Relaxed surfaces of Ge3N4 (P63/m)

Miller indices refer to the conventional cell with roughly a = 8.0 Å, c = 3.1 Å. A slab's termination, or an adsorbate's site, needn't be the most stable one. Unless it was free, the lattice is the bulk crystal's, which may come from another functional.

A (10-10) slab (24 Ge and 32 N atoms), relaxed in r2SCAN with the first 16 atoms held:
56
Lattice="6.1602 0 0 0 8.0441 0 0 0 27.3901" pbc="T T F"
Ge 0.77 7.789 12.28
Ge 3.85 7.789 12.28
N 2.31 4.022 12.788
N 5.39 4.022 12.788
N 2.31 6.938 12.807
N 5.39 6.938 12.807
N 0.77 1.442 13.001
N 3.85 1.442 13.001
Ge 2.31 2.323 13.474
Ge 5.39 2.323 13.474
Ge 2.31 5.465 13.916
Ge 5.39 5.465 13.916
N 0.77 5.497 14.916
N 3.85 5.497 14.916
N 2.31 2.547 15.304
N 5.39 2.547 15.304
Ge 2.311 0.331 7.33
Ge 5.389 0.331 7.33
N 0.77 1.244 7.914
N 3.85 1.246 7.916
N 2.31 6.746 8.325
N 5.39 6.746 8.325
Ge 0.77 6.609 9.338
Ge 3.85 6.609 9.338
Ge 0.77 1.674 9.745
Ge 3.85 1.674 9.746
N 2.31 2.584 10.19
N 5.39 2.584 10.19
N 0.77 5.114 10.409
N 3.85 5.114 10.408
N 0.77 0.002 10.492
N 3.85 0.002 10.492
Ge 2.31 4.266 10.957
Ge 5.39 4.266 10.957
Ge 0.77 2.545 16.339
Ge 3.85 2.649 16.283
Ge 0.77 5.715 16.747
Ge 3.85 5.753 16.733
N 0.77 4.012 17.396
N 3.85 4.064 17.379
N 2.306 6.524 17.397
N 5.395 6.524 17.397
N 3.85 1.349 17.56
N 0.77 1.189 17.74
Ge 2.386 1.298 18.678
Ge 5.314 1.298 18.678
Ge 0.77 3.833 19.228
Ge 3.85 3.764 19.197
Ge 2.395 6.427 19.299
Ge 5.305 6.427 19.299
N 2.297 2.892 19.673
N 5.403 2.892 19.673
N 3.85 5.444 19.849
N 0.77 5.661 19.83
N 3.086 0.026 19.89
N 4.614 0.026 19.89

A (11-20) slab (18 Ge and 24 N atoms), relaxed in r2SCAN:
42
Lattice="3.0801 0 0 0 13.9328 0 0 0 25.9662" pbc="T T F"
N 0.77 8.607 7.065
N 2.31 5.881 7.458
Ge 0.77 6.953 7.492
N 2.31 11.134 8.116
Ge 0.77 10.026 8.164
N 2.31 2.463 8.418
Ge 2.31 4.377 8.648
N 0.77 13.711 9.135
Ge 0.77 1.668 9.175
Ge 2.31 12.622 9.307
N 0.77 4.75 9.583
N 0.77 9.301 9.922
Ge 2.31 9.824 10.784
N 2.31 11.689 10.91
N 0.77 2.223 10.96
Ge 0.77 4.021 11.304
N 2.31 4.586 12.123
Ge 0.77 1.164 12.442
N 2.31 0.192 12.536
N 2.31 9.125 12.481
Ge 2.31 12.292 12.625
Ge 0.77 8.608 13.341
N 0.77 6.774 13.43
Ge 2.31 5.803 13.525
N 0.77 11.774 13.486
N 0.77 2.38 13.843
Ge 2.31 2.945 14.662
N 2.31 4.744 15.006
N 0.77 9.21 15.056
Ge 0.77 11.075 15.182
N 2.31 11.598 16.044
N 2.31 2.216 16.383
Ge 0.77 8.278 16.659
Ge 2.31 5.298 16.791
N 2.31 7.189 16.831
Ge 0.77 2.589 17.319
N 0.77 4.503 17.548
Ge 2.31 10.873 17.802
N 0.77 9.765 17.851
Ge 2.31 0.013 18.475
N 0.77 1.085 18.508
N 2.31 12.292 18.901

A (21-30) slab (24 Ge and 32 N atoms), relaxed in r2SCAN with the first 26 atoms held:
56
Lattice="3.0801 0 0 0 21.2827 0 0 0 23.5545" pbc="T T F"
N 2.31 1.799 9.642
N 0.77 16.152 9.81
Ge 2.31 19.623 10.135
Ge 0.77 10.854 10.177
N 0.77 20.611 10.292
Ge 0.77 1.168 10.418
Ge 2.31 4.913 10.503
N 2.31 6.753 10.629
Ge 2.31 16.509 10.745
Ge 0.77 7.74 10.787
N 2.31 11.211 11.111
N 0.77 4.282 11.28
N 2.31 18.242 11.338
N 0.77 1.52 12.216
N 2.31 15.48 12.275
N 0.77 8.551 12.443
Ge 0.77 3.253 12.81
Ge 2.31 12.022 12.768
N 0.77 13.01 12.925
Ge 0.77 14.85 13.051
Ge 2.31 18.595 13.136
N 2.31 20.434 13.262
Ge 0.77 0.139 13.42
Ge 2.31 8.908 13.378
N 2.31 3.61 13.744
N 0.77 17.964 13.913
N 2.31 13.552 6.853
N 0.77 16.319 6.879
N 0.77 2.612 7.09
N 2.31 9.977 7.106
Ge 0.77 14.627 7.061
N 0.77 7.208 7.486
Ge 0.77 9.105 7.719
Ge 2.31 11.856 7.671
Ge 2.31 2.681 7.951
Ge 2.31 6.276 7.973
Ge 0.77 17.419 8.318
N 2.31 18.462 8.567
N 2.31 4.686 8.687
N 0.77 11.922 8.675
N 0.77 9.132 9.576
N 2.31 10.63 13.979
N 2.31 7.841 14.88
N 0.77 15.076 14.867
N 0.77 1.301 14.988
Ge 2.31 2.343 15.237
Ge 0.77 13.487 15.582
Ge 0.77 17.081 15.603
Ge 2.31 10.657 15.835
Ge 0.77 7.906 15.884
N 2.31 12.554 16.069
N 0.77 9.786 16.448
Ge 2.31 5.136 16.494
N 2.31 17.151 16.465
N 2.31 3.443 16.676
N 0.77 6.211 16.702
